Relaxed point defects in MgLu2Te4 (P2/m)

Each is one defect in a periodic cell, named by the atoms that it adds and removes. Nearby atoms may have rearranged, and its site needn't be the most stable one. Unless it was free, the lattice is the bulk crystal's, which may come from another functional.

One Te vacancy (Lu16Mg8Te31, charge +2), relaxed in r2SCAN+rVV10:
55
Lattice="4.9612 -8.5 6.9922 4.9612 8.5 6.9922 -9.5783 -8.5 6.7892" pbc="T T T"
Lu -1.269 -2.394 3.267
Te -3.619 -6.376 5.209
Te 0.032 -4.209 5.2
Te -3.527 -2.108 5.195
Te 3.622 -2.06 5.275
Te 3.617 2.06 5.277
Te 3.643 -6.357 5.351
Mg -2.319 -4.273 6.908
Te -8.296 -10.603 8.535
Te -4.545 -8.501 8.49
Te -8.296 -6.402 8.536
Te -1.028 -2.081 8.529
Te -1.027 2.076 8.525
Te -0.963 -6.368 8.586
Te -4.66 -4.258 8.579
Te 2.519 -4.115 8.562
Te 2.523 4.111 8.564
Te 2.594 -0.002 8.658
Te 2.716 -8.501 8.815
Lu -6.829 -8.5 10.091
Lu 3.691 -6.109 10.255
Lu -7.08 -4.243 10.289
Lu -3.413 -10.648 10.356
Lu 0.162 -8.498 10.408
Lu -3.415 -6.354 10.358
Lu 0.123 -4.205 10.39
Lu -3.488 -2.117 10.36
Lu 3.808 -2.085 10.441
Lu 0.165 -0.002 10.401
Lu 3.805 2.08 10.444
Lu 0.128 4.2 10.391
Lu 7.406 -0.001 10.54
Te -2.238 -12.757 12.142
Te -2.235 -8.5 12.128
Te -2.243 -4.24 12.144
Te -2.259 0.001 12.122
Te 1.433 -6.385 12.186
Te 4.991 -4.298 12.188
Te 1.345 -2.125 12.196
Te 8.603 -2.139 12.344
Te 5.024 -0.002 12.254
Mg -4.61 -12.712 13.757
Mg -4.589 -8.499 13.799
Mg -4.609 -4.283 13.762
Mg 2.716 0.001 13.844
Mg 2.643 -4.216 13.898
Mg 2.411 -8.496 14.061
Te -3.312 -10.632 15.476
Te -3.313 -6.372 15.479
Te 0.188 -8.498 15.61
Te 0.302 -4.247 15.571
Te 4.001 -2.137 15.58
Lu -2.119 -4.256 17.281
Lu 1.477 -6.383 17.352
Mg 0.349 -8.495 20.751

One Lu vacancy (Lu15Mg8Te32, charge -3), relaxed in r2SCAN+rVV10:
55
Lattice="4.9612 -8.5 6.9922 4.9612 8.5 6.9922 -9.5783 -8.5 6.7892" pbc="T T T"
Lu -1.1 -2.077 3.451
Lu 2.48 4.15 3.496
Te -3.607 -6.38 5.196
Te 0.042 -4.253 5.222
Te 0.023 -0.003 5.231
Te 3.644 -6.391 5.272
Te 3.712 -2.205 5.367
Te 3.712 2.202 5.369
Mg -2.277 -0.002 6.805
Mg -9.494 -8.499 6.901
Mg -2.309 -4.253 6.888
Mg 4.876 0 6.875
Mg -2.34 -8.503 6.971
Mg 4.961 4.248 6.99
Te -4.64 -8.503 8.546
Te 2.58 -8.503 8.649
Te -0.984 -6.362 8.589
Te -4.659 -4.254 8.553
Te -1.01 -2.126 8.58
Te -1.009 2.118 8.578
Te 2.578 -4.252 8.703
Te 2.593 -0.007 8.674
Te 2.576 4.251 8.701
Lu -7.098 -12.653 10.281
Lu -3.518 -10.576 10.325
Lu -3.517 -6.43 10.326
Lu -3.465 -2.141 10.343
Lu 0.171 -8.504 10.384
Lu 3.862 -6.429 10.445
Lu 0.171 -4.251 10.384
Lu 3.811 -2.142 10.428
Lu 0.172 -0.004 10.385
Lu 3.81 2.137 10.423
Lu 0.172 4.243 10.385
Lu 7.441 -0.004 10.486
Te -2.236 -12.752 12.065
Te -2.236 -8.501 12.121
Te -2.235 -4.255 12.068
Te -2.25 0.001 12.094
Te 1.327 -10.644 12.18
Te 1.329 -6.362 12.177
Te 5.003 -4.249 12.217
Te 1.354 -2.125 12.189
Te 4.98 0 12.217
Te 8.606 -2.109 12.267
Mg -4.617 -12.751 13.779
Mg 2.652 -4.253 13.88
Te -3.368 -14.799 15.402
Te -3.369 -2.206 15.399
Te -3.299 -10.613 15.495
Te 0.324 -8.502 15.544
Te -3.299 -6.396 15.494
Te 0.302 -4.256 15.543
Te 3.975 -2.146 15.582
Lu 1.496 -6.363 17.332

One interstitial Te atom (Lu16Mg8Te33, charge -2), relaxed in r2SCAN+rVV10:
57
Lattice="4.9612 -8.5 6.9922 4.9612 8.5 6.9922 -9.5783 -8.5 6.7892" pbc="T T T"
Lu -4.751 -4.238 3.449
Lu -1.092 -2.121 3.449
Te -3.598 -6.405 5.228
Te 0.086 -4.274 5.219
Te -3.51 -2.123 5.221
Te 0.084 0.025 5.22
Te 3.608 -6.404 5.291
Te 3.608 -2.122 5.307
Te 3.603 2.157 5.295
Mg -2.247 -8.483 6.932
Mg -2.225 -4.267 6.893
Mg -2.226 0.019 6.895
Mg 4.909 4.273 6.933
Mg 4.829 -4.324 6.964
Mg 4.828 0.071 6.968
Te -8.3 -6.386 8.444
Te -4.379 -4.844 8.619
Te -1.032 -2.126 8.574
Te -4.591 -8.572 8.676
Te 2.635 -8.513 8.701
Te -0.948 -6.446 8.667
Te 2.492 -4.269 8.732
Te 5.574 -2.13 8.721
Te 2.493 0.02 8.737
Te -0.946 2.198 8.667
Te 2.636 4.263 8.703
Lu -3.638 -2.123 10.097
Lu -7.064 -8.483 10.26
Lu 0.205 -8.509 10.438
Lu 0.114 -4.253 10.43
Lu 0.111 0 10.432
Lu -3.411 -10.622 10.462
Lu 3.807 -6.333 10.455
Lu 3.809 2.083 10.457
Lu -3.352 -6.536 10.627
Lu 3.557 -2.127 10.713
Te -2.316 -4.16 12.11
Te -2.318 -0.082 12.108
Te 1.361 -6.343 12.222
Te 5.049 -4.248 12.201
Te 5.049 -0.004 12.201
Te -2.141 -12.634 12.284
Te -2.137 -8.62 12.284
Te 8.575 -2.123 12.27
Te 1.128 -2.123 12.372
Mg 2.714 -4.266 13.923
Mg 9.868 -0.019 13.925
Te -0.863 -10.628 15.067
Te -3.338 -6.367 15.437
Te -3.28 -2.124 15.457
Te 0.579 -7.91 15.609
Te 3.978 -2.126 15.627
Te 0.369 -4.173 15.664
Lu -2.043 -12.581 16.925
Lu -2.044 -8.675 16.921
Lu -2.103 -4.266 17.253
Lu 1.61 -6.208 17.606

One interstitial Te atom (Lu16Mg8Te33, charge -1, atomic moments summing to 0.6 μB), loosely relaxed in r2SCAN+rVV10:
57
Lattice="4.9612 -8.5 6.9922 4.9612 8.5 6.9922 -9.5783 -8.5 6.7892" pbc="T T T"
Lu -4.746 -4.243 3.429
Lu -1.08 -2.123 3.438
Te -3.595 -6.415 5.206
Te 0.083 -4.27 5.225
Te -3.503 -2.125 5.194
Te 0.08 0.021 5.226
Te 3.603 -6.407 5.299
Te 3.612 -2.122 5.314
Te 3.603 2.157 5.302
Mg -2.256 -8.495 6.925
Mg -2.243 -4.287 6.884
Mg -2.244 0.037 6.886
Mg 4.827 -4.318 6.972
Mg 4.825 0.066 6.977
Mg 4.917 4.258 6.964
Te -8.304 -6.38 8.455
Te -4.512 -4.894 8.553
Te -1.069 -2.128 8.568
Te -4.598 -8.589 8.676
Te 2.621 -8.509 8.695
Te -0.978 -6.426 8.656
Te 2.494 -4.273 8.716
Te 5.702 -2.129 8.72
Te 2.496 0.025 8.722
Te -0.976 2.179 8.654
Te 2.622 4.259 8.696
Lu -3.572 -2.119 10.231
Lu -7.075 -8.486 10.267
Lu 0.214 -8.502 10.424
Lu 0.124 -4.249 10.411
Lu 0.122 0.001 10.411
Lu -3.409 -10.623 10.472
Lu 3.81 -6.34 10.453
Lu 3.815 2.093 10.452
Lu -3.37 -6.52 10.591
Lu 3.598 -2.127 10.65
Te -2.307 -4.192 12.115
Te -2.306 -0.046 12.118
Te 1.361 -6.331 12.202
Te 5.043 -4.244 12.21
Te 5.043 -0.007 12.207
Te -2.168 -12.676 12.268
Te -2.167 -8.577 12.273
Te 1.17 -2.122 12.332
Te 8.575 -2.125 12.301
Mg 2.704 -4.253 13.918
Mg 9.876 -0.006 13.955
Te -0.606 -10.635 15.131
Te -3.338 -6.372 15.447
Te 0.451 -7.864 15.545
Te -3.271 -2.124 15.452
Te 3.979 -2.124 15.627
Te 0.362 -4.157 15.662
Lu -2.071 -12.601 17.017
Lu -2.07 -8.656 17.012
Lu -2.11 -4.263 17.258
Lu 1.588 -6.227 17.573

One interstitial Lu atom (Lu17Mg8Te32, charge +3), relaxed in r2SCAN+rVV10:
57
Lattice="4.9612 -8.5 6.9922 4.9612 8.5 6.9922 -9.5783 -8.5 6.7892" pbc="T T T"
Mg 0.028 0.005 0.064
Lu -1.025 -2.123 3.399
Lu 2.488 -4.253 3.539
Lu 2.491 0.004 3.538
Lu 2.412 4.214 3.652
Te 0.083 -4.234 5.245
Te -3.522 -2.123 5.182
Te 0.086 -0.01 5.244
Te -3.62 -6.346 5.257
Te 3.67 -6.367 5.358
Te 3.692 -2.123 5.36
Te 3.669 2.126 5.358
Mg -2.334 -8.505 6.929
Mg -2.185 -4.307 6.93
Mg -2.185 0.056 6.929
Mg 4.843 -4.295 7.055
Mg 4.845 0.049 7.054
Mg 4.99 4.249 7.056
Te -8.26 -6.346 8.52
Te -4.657 -8.466 8.616
Te -1.016 -6.375 8.626
Te -4.688 -4.244 8.606
Te -1.039 -2.126 8.62
Te -1.018 2.123 8.626
Te 2.631 -8.504 8.681
Te 2.57 -4.237 8.736
Te 2.57 -0.011 8.733
Te 2.632 4.255 8.681
Te 6.183 -2.125 8.796
Lu -3.482 -10.619 10.321
Lu 0.24 -8.464 10.333
Lu 0.241 4.213 10.334
Lu -3.458 -6.383 10.392
Lu 0.167 -4.255 10.44
Lu 0.165 0.003 10.441
Lu 3.808 -6.375 10.486
Lu -3.435 -2.127 10.457
Lu 3.81 2.125 10.486
Lu 3.686 -2.12 10.576
Lu 7.374 0.034 10.643
Te -2.234 -12.745 12.172
Te -2.229 -8.509 12.179
Te -2.265 -4.286 12.155
Te -2.267 0.034 12.155
Te 1.338 -6.403 12.252
Te 4.98 -4.243 12.291
Te 1.258 -2.122 12.299
Te 8.607 -2.125 12.347
Te 4.983 -0.003 12.295
Lu -0.976 -10.628 13.885
Mg 2.626 -4.244 13.921
Te -3.3 -6.407 15.513
Te -3.217 -2.125 15.459
Te 0.273 -8.509 15.596
Te 0.307 -4.282 15.616
Te 3.973 -2.127 15.618
Lu 1.501 -6.374 17.381

Te in place of one Lu atom (Lu15Mg8Te33, charge -1), relaxed in r2SCAN+rVV10:
56
Lattice="4.9612 -8.5 6.9922 4.9612 8.5 6.9922 -9.5783 -8.5 6.7892" pbc="T T T"
Lu 2.48 -4.25 3.607
Lu -1.194 -2.077 3.627
Lu 2.481 4.248 3.608
Te -3.607 -6.385 5.203
Te 3.659 -6.423 5.296
Te 0.019 -4.301 5.29
Te 3.626 -2.099 5.305
Te 0.082 0 5.263
Te 3.626 2.093 5.3
Mg -2.234 0.001 6.825
Mg -2.333 -4.275 6.941
Mg 4.882 -0.007 6.941
Te -4.163 -8.492 8.631
Te -1.016 -6.378 8.63
Te -4.686 -4.316 8.613
Te -0.992 -2.137 8.575
Te -0.994 2.138 8.579
Te -6.948 -8.498 8.748
Te 2.611 -8.495 8.742
Te 6.018 -6.049 8.676
Te 2.618 -4.313 8.706
Te 2.588 -0.002 8.686
Te 2.615 4.318 8.7
Te 6.011 6.048 8.67
Lu -3.467 -2.131 10.293
Lu 0.152 -8.498 10.42
Lu 0.195 -4.243 10.38
Lu 3.814 -2.141 10.421
Lu 0.159 0.001 10.385
Lu 3.81 2.143 10.414
Lu 0.195 4.244 10.379
Lu -3.434 -10.709 10.531
Lu -3.429 -6.285 10.534
Lu 3.773 -6.421 10.623
Te -2.303 0.002 12.025
Te -2.191 -12.849 12.148
Te -2.193 -4.143 12.149
Te -2.236 -8.497 12.206
Te 1.354 -2.111 12.198
Te 5.094 0.006 12.154
Te 1.258 -10.652 12.262
Te 1.263 -6.343 12.261
Te 4.983 -4.196 12.288
Te 8.62 -2.079 12.282
Mg -4.721 -12.607 13.619
Mg -4.72 -4.409 13.619
Mg 2.812 -0.001 13.678
Mg 2.629 -4.224 13.933
Mg 9.892 -0.034 13.968
Te -3.305 -10.634 15.477
Te 0.331 -8.497 15.506
Te -3.307 -6.366 15.473
Te 0.272 -4.178 15.602
Te 3.942 -2.119 15.623
Lu -2.107 -8.495 17.188
Lu 1.49 -6.359 17.289

Te in place of one Lu atom (Lu15Mg8Te33, charge -3), loosely relaxed in r2SCAN+rVV10:
56
Lattice="4.9612 -8.5 6.9922 4.9612 8.5 6.9922 -9.5783 -8.5 6.7892" pbc="T T T"
Mg 0.026 -0.03 0.091
Lu 2.474 -4.215 3.516
Lu -1.085 -2.038 3.509
Lu 2.493 3.911 3.534
Te -3.612 -6.397 5.159
Te 0.026 -4.274 5.239
Te -0.007 0.057 5.239
Te 3.676 -2.237 5.36
Te 3.348 2.466 6.068
Mg -2.339 -4.293 6.89
Mg 4.856 -4.225 6.894
Mg 4.864 -0.043 6.971
Te -4.409 -8.664 8.237
Te -8.233 -10.569 8.539
Te -4.694 -4.262 8.532
Te -1.014 -6.401 8.568
Te 2.49 -4.263 8.649
Te -1.042 -2.144 8.568
Te -1 2.102 8.569
Te 2.529 -8.547 8.655
Te 2.562 -0.049 8.721
Te 2.647 4.321 8.764
Lu -3.542 -10.625 10.294
Lu -3.536 -6.457 10.267
Lu -3.5 -2.178 10.331
Lu 0.119 -8.539 10.387
Lu 3.764 -6.423 10.405
Lu 0.149 -4.268 10.352
Lu 3.805 -2.198 10.375
Lu 0.142 -0.045 10.395
Lu 3.818 2.113 10.433
Lu 0.171 4.231 10.365
Te -6.169 -7.5 10.509
Te -2.241 -12.757 12.036
Te -2.278 -4.312 12.047
Te -2.336 -8.521 12.106
Te 1.352 -2.182 12.134
Te -2.281 -0.043 12.09
Te 5.058 -0.05 12.141
Te 1.308 -10.657 12.186
Te 1.264 -6.385 12.165
Te 4.926 -4.273 12.179
Te 8.587 2.04 12.221
Te 8.591 -2.157 12.252
Mg 2.672 -8.504 13.798
Mg 2.853 -0.019 13.794
Mg 2.611 -4.28 13.872
Mg -4.419 -4.009 13.878
Te -3.585 -14.698 15.231
Te -3.298 -10.698 15.481
Te 0.332 -8.527 15.504
Te -3.296 -6.395 15.499
Te 0.264 -4.31 15.536
Te 3.975 -2.184 15.565
Lu -2.105 -8.571 17.189
Lu 1.497 -6.394 17.325

Te in place of one Lu atom (Lu15Mg8Te33, charge -5), loosely relaxed in r2SCAN+rVV10:
56
Lattice="4.9612 -8.5 6.9922 4.9612 8.5 6.9922 -9.5783 -8.5 6.7892" pbc="T T T"
Te 1.946 0.877 3.339
Lu -1.067 -2.108 3.496
Te -3.608 -6.402 5.192
Te 0.07 -4.302 5.238
Te -0.306 -0.14 5.54
Mg 4.477 -3.85 6.682
Mg -2.247 -8.541 6.932
Mg -2.276 -4.281 6.894
Mg -8.775 -8.284 7.639
Te -4.503 -8.5 8.465
Te -4.613 -4.322 8.549
Te 2.786 -8.552 8.602
Te -0.923 -6.392 8.589
Te -1.036 2.043 8.627
Te 2.506 -4.242 8.747
Te -1.066 -2.167 8.664
Te 2.569 -0.029 8.7
Te 2.605 4.234 8.733
Lu -3.45 -10.591 10.231
Lu -7.129 -4.689 10.208
Lu 0.307 -8.537 10.318
Lu -3.443 -6.451 10.342
Lu 0.161 4.193 10.341
Lu 4.112 -6.503 10.39
Lu 0.161 -4.274 10.424
Lu -3.519 -2.225 10.42
Lu 3.821 -2.181 10.424
Lu 0.156 -0.056 10.428
Lu 3.811 2.101 10.424
Lu 7.407 -0.077 10.56
Te -5.99 -10.447 11.841
Te -2.245 -12.679 11.967
Te 1.298 -10.732 12.146
Te -2.14 -8.556 12.053
Te 1.431 -6.405 12.097
Te -2.182 -4.283 12.116
Te -2.296 -0.034 12.141
Te 5.029 -4.277 12.216
Te 8.512 -2.305 12.175
Te 1.377 -2.16 12.211
Te 4.975 -0.02 12.235
Te 8.56 2.109 12.215
Te -5.609 -6.224 12.37
Mg -4.623 -8.55 13.711
Mg 2.704 -4.362 13.848
Mg -4.602 -4.147 13.788
Mg 2.349 -8.591 13.902
Te -3.683 -14.074 14.852
Te -3.318 -2.387 15.423
Te -3.345 -10.547 15.476
Te -3.294 -6.46 15.533
Te 0.348 -4.311 15.504
Te 4.059 -2.179 15.515
Te 0.246 -8.543 15.644
Lu -2.1 -4.29 17.265
Lu 1.483 -6.368 17.383

Te in place of one Lu atom (Lu15Mg8Te33, charge -2, atomic moments summing to 0.6 μB), loosely relaxed in r2SCAN+rVV10:
56
Lattice="4.9612 -8.5 6.9922 4.9612 8.5 6.9922 -9.5783 -8.5 6.7892" pbc="T T T"
Mg 0.013 -0.033 0.077
Lu 2.472 -4.213 3.507
Lu -1.084 -2.049 3.482
Te -3.611 -6.397 5.171
Te 0.026 -4.265 5.226
Te -0.002 0.038 5.226
Te 3.671 -2.206 5.347
Te 3.467 2.412 5.978
Mg -2.284 -0.017 6.802
Mg -2.328 -4.269 6.877
Mg 4.849 -4.189 6.884
Mg 4.897 -0.086 7.007
Te -4.522 -8.725 8.312
Te 5.961 -6.185 8.436
Te -8.228 -10.554 8.537
Te -4.687 -4.263 8.518
Te -1.015 -6.389 8.573
Te -1.036 -2.147 8.573
Te -1.003 2.094 8.572
Te 2.528 -8.543 8.654
Te 2.492 -4.235 8.679
Te 2.572 -0.054 8.729
Te 2.644 4.263 8.696
Lu -3.514 -6.418 10.255
Lu -7.094 -4.534 10.283
Lu -3.498 -2.162 10.318
Lu 0.171 4.219 10.347
Lu -3.506 -10.707 10.353
Lu 0.132 -8.542 10.391
Te -6.277 -7.491 10.359
Lu 3.758 -6.417 10.424
Lu 0.153 -4.255 10.379
Lu 3.815 -2.187 10.422
Lu 0.14 -0.039 10.393
Lu 3.828 2.1 10.439
Te -2.292 -4.312 12.047
Te -2.217 -12.802 12.063
Te -2.346 -8.509 12.078
Te -2.279 -0.054 12.098
Te 1.319 -10.665 12.161
Te 1.261 -6.386 12.178
Te 4.962 -4.285 12.2
Te 8.593 -2.158 12.246
Te 1.347 -2.148 12.205
Te 5.053 -0.038 12.173
Te 8.587 2.063 12.23
Mg 2.81 0.026 13.823
Mg 2.628 -4.291 13.878
Mg -4.411 -3.988 13.887
Te -3.297 -10.692 15.497
Te 0.323 -8.53 15.498
Te -3.296 -6.395 15.49
Te 0.279 -4.325 15.544
Te 3.956 -2.17 15.559
Lu -2.103 -8.551 17.209
Lu 1.493 -6.416 17.33

Te in place of one Lu atom (Lu15Mg8Te33, charge -4, atomic moments summing to 0.6 μB), loosely relaxed in r2SCAN+rVV10:
56
Lattice="4.9612 -8.5 6.9922 4.9612 8.5 6.9922 -9.5783 -8.5 6.7892" pbc="T T T"
Te 1.789 0.851 3.348
Lu -1.083 -2.155 3.46
Lu 2.467 3.86 3.481
Te 3.598 -1.968 5.094
Te -3.617 -6.39 5.19
Te 0.064 -4.315 5.232
Te -0.227 -0.17 5.495
Mg 4.561 -3.897 6.699
Mg -2.283 -8.523 6.935
Mg -2.281 -4.283 6.899
Mg -8.946 -8.358 7.515
Te -4.548 -8.465 8.486
Te 2.759 -8.557 8.599
Te -0.912 -6.392 8.579
Te -4.62 -4.315 8.563
Te -1.022 2.061 8.619
Te 2.544 -4.259 8.717
Te -1.058 -2.156 8.652
Te 2.573 -0.044 8.691
Te 2.589 4.215 8.716
Lu -3.47 -10.567 10.233
Lu 0.286 -8.535 10.332
Lu -3.412 -6.44 10.344
Lu 4.05 -6.478 10.379
Lu 0.181 -4.269 10.409
Lu -3.513 -2.21 10.411
Lu 3.832 -2.181 10.418
Lu 0.16 -0.049 10.431
Lu 3.808 2.089 10.421
Lu 0.16 4.224 10.355
Lu 7.412 -0.065 10.561
Te -2.255 -12.671 11.97
Te -2.142 -8.554 12.068
Te 1.429 -6.406 12.114
Te -2.168 -4.274 12.105
Te -2.293 -0.026 12.137
Te 1.329 -10.698 12.165
Te 5.022 -4.285 12.223
Te 8.526 -2.28 12.201
Te 1.382 -2.158 12.204
Te 4.972 -0.029 12.232
Te 8.578 2.114 12.237
Te -5.614 -6.241 12.347
Mg -4.604 -8.556 13.728
Mg -4.599 -4.167 13.784
Mg 2.417 -8.539 13.926
Mg 2.691 -4.339 13.861
Te -3.557 -14.157 14.907
Te -3.316 -2.384 15.411
Te -3.315 -10.575 15.483
Te -3.291 -6.459 15.531
Te 0.336 -4.292 15.506
Te 4.038 -2.158 15.518
Te 0.252 -8.541 15.627
Lu -2.105 -4.287 17.275
Lu 1.48 -6.368 17.363

Lu in place of one Te atom (Lu17Mg8Te31, charge +1, atomic moments summing to 0.9 μB), loosely relaxed in r2SCAN+rVV10:
56
Lattice="4.9612 -8.5 6.9922 4.9612 8.5 6.9922 -9.5783 -8.5 6.7892" pbc="T T T"
Lu -1.194 -2.124 3.435
Lu 2.458 -4.22 3.532
Lu 2.404 0.057 3.485
Te -3.678 -6.373 5.239
Te 0.009 -4.24 5.223
Te 0.003 0.048 5.176
Te 3.629 -6.353 5.307
Te 3.56 -2.044 5.274
Te 3.635 2.147 5.334
Mg -2.267 -4.217 6.888
Mg 4.907 -0.053 6.982
Mg 4.921 4.249 7.011
Mg 4.938 -8.41 7.088
Lu -6.494 -6.408 7.279
Mg 5.199 -4.856 7.601
Te -4.692 -8.477 8.527
Te -4.712 -4.278 8.531
Te -1.058 -6.373 8.592
Te 2.581 -4.246 8.621
Te -1.061 -2.117 8.594
Te 2.557 0.027 8.646
Te 2.543 -8.498 8.655
Te 2.54 4.251 8.668
Lu 0.195 0.007 10.347
Lu 0.156 -12.739 10.378
Lu -3.562 -10.632 10.423
Lu 0.133 -8.51 10.394
Lu -3.477 -6.37 10.416
Lu 3.707 -6.381 10.414
Lu 0.156 -4.236 10.377
Lu -3.524 -2.113 10.383
Lu 3.783 -2.109 10.406
Lu 3.794 2.14 10.43
Lu 7.354 -4.299 10.47
Lu 7.414 0 10.519
Te -2.287 -8.508 12.123
Te -2.278 -4.224 12.109
Te -2.271 0.029 12.132
Te -2.316 -12.782 12.175
Te 1.308 -10.622 12.211
Te 1.309 -6.364 12.194
Te 4.964 -4.272 12.166
Te 1.321 -2.114 12.189
Te 4.972 0.005 12.208
Te 8.59 -2.124 12.318
Mg 2.625 -8.478 13.877
Mg 2.628 -4.246 13.875
Mg 2.702 -0.031 13.876
Te -3.338 -10.607 15.47
Te -3.35 -6.365 15.488
Te -3.357 -2.12 15.468
Te 0.278 -8.524 15.568
Te 3.915 -6.364 15.575
Te 0.268 -4.208 15.569
Te 3.87 -2.129 15.614
Lu 1.421 -6.359 17.297

Lu in place of one Te atom (Lu17Mg8Te31, charge +3), relaxed in r2SCAN+rVV10:
56
Lattice="4.9612 -8.5 6.9922 4.9612 8.5 6.9922 -9.5783 -8.5 6.7892" pbc="T T T"
Lu -1.223 -2.12 3.428
Te -3.626 -6.344 5.211
Te 3.671 -2.062 5.235
Te 3.632 -6.309 5.321
Te 0.037 -4.207 5.255
Te 3.56 2.093 5.33
Mg -1.296 0.161 6.16
Mg -2.283 -8.472 6.893
Mg -2.486 -4.243 6.917
Lu 1.266 -2.092 6.948
Mg 4.918 4.29 6.972
Te -8.314 -10.572 8.539
Te -4.668 -8.473 8.525
Te -1.036 -6.324 8.594
Te -4.749 -4.227 8.602
Te 2.54 -4.189 8.619
Te -1.11 -2.095 8.644
Te 2.529 0.023 8.646
Te -0.995 2.112 8.559
Te 2.594 -8.469 8.726
Te 2.613 4.261 8.682
Lu -3.377 -10.609 10.249
Lu -7.009 -8.433 10.151
Lu 3.712 -6.268 10.347
Lu 0.169 -12.726 10.372
Lu 0.138 -8.478 10.432
Lu -3.499 -6.346 10.358
Lu -3.634 -2.055 10.384
Lu 3.779 2.143 10.444
Lu 0.077 -4.266 10.507
Lu 7.404 -4.228 10.512
Lu 3.805 -2.089 10.524
Lu 0.048 0.061 10.505
Te -2.251 -12.716 12.058
Te -2.282 -8.492 12.103
Te -2.325 -4.215 12.137
Te 1.377 -10.574 12.225
Te 1.391 -6.39 12.221
Te 4.951 -4.31 12.21
Te 1.308 -2.099 12.204
Te -2.334 0.022 12.155
Te 4.991 0.057 12.2
Te 8.501 -2.108 12.367
Mg -4.489 -12.789 13.75
Mg -4.532 -8.422 13.793
Mg 2.623 -4.252 13.92
Mg 9.845 0.015 13.969
Te -3.367 -14.866 15.495
Te -3.391 -10.619 15.468
Te -3.361 -6.34 15.467
Te 0.266 -4.213 15.529
Te 4.006 -2.093 15.522
Te 0.248 -8.495 15.552
Lu -2.115 -8.474 17.247
Lu -2.106 -4.259 17.196
Lu 1.456 -6.397 17.271

Lu in place of one Te atom (Lu17Mg8Te31, charge +5), loosely relaxed in r2SCAN+rVV10:
56
Lattice="4.9612 -8.5 6.9922 4.9612 8.5 6.9922 -9.5783 -8.5 6.7892" pbc="T T T"
Lu -1.309 -2.291 3.17
Te -3.615 -6.333 5.185
Te 0.031 -4.099 5.191
Te -3.489 -2.066 5.181
Te 3.678 -2.02 5.199
Te 3.633 -6.292 5.334
Te 3.586 2.049 5.266
Mg -2.447 -4.296 6.906
Mg 4.916 4.243 6.943
Lu 1.396 -2.196 7.041
Te -4.533 -8.475 8.449
Te -8.301 -10.562 8.523
Te -8.313 -6.356 8.509
Te -1.026 2.065 8.502
Te 2.524 4.118 8.55
Te -0.977 -6.296 8.574
Te -4.7 -4.204 8.586
Te 2.558 -4.235 8.647
Te -1.106 -2.052 8.585
Te 2.552 0.009 8.626
Te 2.677 -8.422 8.755
Lu -6.832 -8.419 9.984
Lu -3.321 -10.611 10.248
Lu -3.443 -6.327 10.339
Lu 0.161 -8.464 10.38
Lu 3.754 -6.203 10.378
Lu -3.61 -2.09 10.441
Lu 3.785 2.134 10.419
Lu 0.055 -4.239 10.514
Lu 3.833 -2.074 10.529
Lu 7.387 0.036 10.534
Lu 0.082 0.059 10.502
Te -2.207 -12.7 12.096
Te -2.222 -8.482 12.085
Te -2.301 0.028 12.147
Te 1.397 -6.353 12.194
Te 4.997 -4.275 12.215
Te -2.299 -4.211 12.172
Te 1.328 -2.096 12.184
Te 4.991 0.09 12.228
Te 8.511 -2.102 12.378
Mg -4.459 -12.77 13.744
Mg -4.476 -8.423 13.77
Mg 2.654 -4.192 13.908
Mg 2.725 0.03 13.856
Mg 9.88 0.029 13.938
Mg 2.285 -8.405 13.999
Te -3.375 -10.606 15.468
Te -3.344 -6.338 15.469
Te 0.308 -4.214 15.53
Te 4.064 -2.1 15.513
Te 0.158 -8.491 15.629
Lu -2.075 -4.254 17.179
Lu -2.134 -12.714 17.279
Lu 1.477 -6.351 17.333
Lu 5.091 -4.268 17.339

Lu in place of one Te atom (Lu17Mg8Te31, charge -1), relaxed in r2SCAN+rVV10:
56
Lattice="4.9612 -8.5 6.9922 4.9612 8.5 6.9922 -9.5783 -8.5 6.7892" pbc="T T T"
Mg 0.337 0.5 0.604
Lu -1.177 -2.145 3.405
Lu 2.495 -4.237 3.529
Te 0.017 0.033 5.135
Te 0.023 -4.241 5.219
Te 3.584 -1.983 5.205
Te -3.729 -6.375 5.287
Te 3.615 -6.374 5.307
Te 3.657 2.127 5.342
Mg -2.25 -4.201 6.862
Mg 4.912 -0.017 6.97
Mg 4.917 4.258 6.982
Lu -6.436 -6.374 7.238
Mg 5.305 -4.762 7.61
Te -4.673 -8.515 8.46
Te -4.675 -4.234 8.466
Te 2.585 -8.519 8.606
Te -1.059 -6.375 8.561
Te 2.591 -4.24 8.604
Te -1.029 -2.127 8.583
Te 2.544 0.032 8.681
Te 2.539 4.214 8.684
Lu -7.145 -8.364 10.161
Lu -7.148 -4.378 10.169
Lu -3.536 -6.378 10.331
Lu 0.128 -12.75 10.397
Lu -3.529 -10.623 10.357
Lu 0.153 -8.503 10.352
Lu 3.749 -6.38 10.372
Lu 0.154 -4.246 10.352
Lu -3.523 -2.127 10.36
Lu 3.786 -2.111 10.398
Lu 0.135 0.001 10.393
Lu 7.46 -0.024 10.532
Lu 3.785 2.125 10.456
Te -2.329 -12.752 12.134
Te -2.281 -8.486 12.057
Te -2.278 -4.264 12.058
Te 4.976 -4.288 12.135
Te -2.326 0.01 12.129
Te 1.316 -10.612 12.182
Te 1.335 -6.374 12.164
Te 8.555 -2.262 12.208
Te 1.322 -2.137 12.181
Te 4.984 -0.009 12.209
Mg 2.653 -8.493 13.857
Mg 2.655 -4.254 13.86
Mg 2.716 -0.053 13.856
Te -3.354 -10.565 15.462
Te 0.295 -8.517 15.547
Te -3.346 -6.381 15.498
Te 0.292 -4.233 15.542
Te -3.356 -2.189 15.465
Te 3.904 -6.375 15.591
Te 3.936 -2.127 15.575
Lu 1.407 -6.371 17.328
